Relaxed structures: P63/mmc Ti2InN(0001) on P4/mmm FePt(101)

3 cells of Ti2InN(0001) on 2 of FePt(101), with [01-10] along [1-1-1]; the film is strained by +2.8% and +0.1% in the plane and −0.9% along its normal. The learned potential PET-MAD placed the film on the substrate, for up to three pairs of terminations. DFT then relaxed up to 6 Å on each side of the interface, with the rest of the substrate held and the rest of the film rigid, and the same atoms of each slab alone.

The interface (12 Fe, 6 In, 6 N, 12 Pt and 12 Ti atoms), relaxed in r2SCAN+rVV10:
48
Lattice="2.7272 4.6038 0 -2.7272 4.6038 0 0 0 38.4" pbc="T T F"
Fe 0 1.13 6.826
Pt -1.364 3.432 6.826
Pt 1.364 3.432 6.826
Fe 0 5.734 6.826
Fe 0 2.746 9.023
Pt -1.364 5.048 9.023
Pt 1.364 5.048 9.023
Fe 0 7.349 9.023
Fe 0 4.361 11.22
Pt -1.364 6.663 11.22
Pt 1.364 6.663 11.22
Fe 0 8.965 11.22
Fe 0.014 1.359 13.438
Pt -1.363 3.646 13.402
Pt 1.365 3.674 13.4
Fe -0.014 5.962 13.439
Fe 0.065 2.89 15.557
Pt -1.365 5.144 15.648
Pt 1.362 5.271 15.62
Fe -0.07 7.492 15.56
Pt -1.372 2.583 17.773
Fe 0.13 4.675 17.817
Fe 2.601 4.669 17.811
Pt -1.373 6.816 17.863
Ti -1.359 4.711 20.044
Ti 1.312 3.248 20.094
Ti 1.308 6.194 20.059
N -0.49 3.164 21.172
N 2.256 4.727 21.223
N -0.487 6.268 21.174
Ti 0.429 1.648 22.256
Ti 0.408 4.722 22.281
Ti 0.432 7.79 22.255
In 1.348 3.183 24.635
In -1.379 4.718 24.635
In 1.348 6.252 24.635
Ti 0.435 1.647 26.979
Ti 0.435 4.717 26.979
Ti 0.435 7.786 26.979
N -0.479 3.183 28.056
N 2.248 4.717 28.056
N -0.479 6.252 28.056
Ti 1.338 3.181 29.142
Ti -1.389 4.716 29.142
Ti 1.338 6.251 29.142
In 0.435 1.648 31.586
In 0.435 4.717 31.586
In 0.435 7.787 31.586

The strained slab of P63/mmc Ti2InN(0001) alone (6 In, 6 N and 12 Ti atoms), relaxed in r2SCAN+rVV10:
24
Lattice="2.7272 4.6038 0 -2.7272 4.6038 0 0 0 25.6" pbc="T T F"
Ti 1.333 3.048 7.023
Ti -1.394 4.582 7.023
Ti 1.333 6.117 7.023
N -0.49 3.048 8.098
N 2.237 4.583 8.098
N -0.49 6.117 8.098
Ti 0.419 1.514 9.195
Ti 0.419 4.583 9.195
Ti 0.418 7.652 9.195
In 1.34 3.049 11.567
In -1.388 4.583 11.567
In 1.34 6.118 11.567
Ti 0.426 1.513 13.912
Ti 0.426 4.582 13.912
Ti 0.426 7.652 13.912
N -0.488 3.048 14.989
N 2.239 4.583 14.989
N -0.488 6.118 14.989
Ti 1.329 3.047 16.074
Ti -1.398 4.582 16.074
Ti 1.33 6.117 16.074
In 0.427 1.514 18.518
In 0.427 4.583 18.518
In 0.427 7.653 18.518
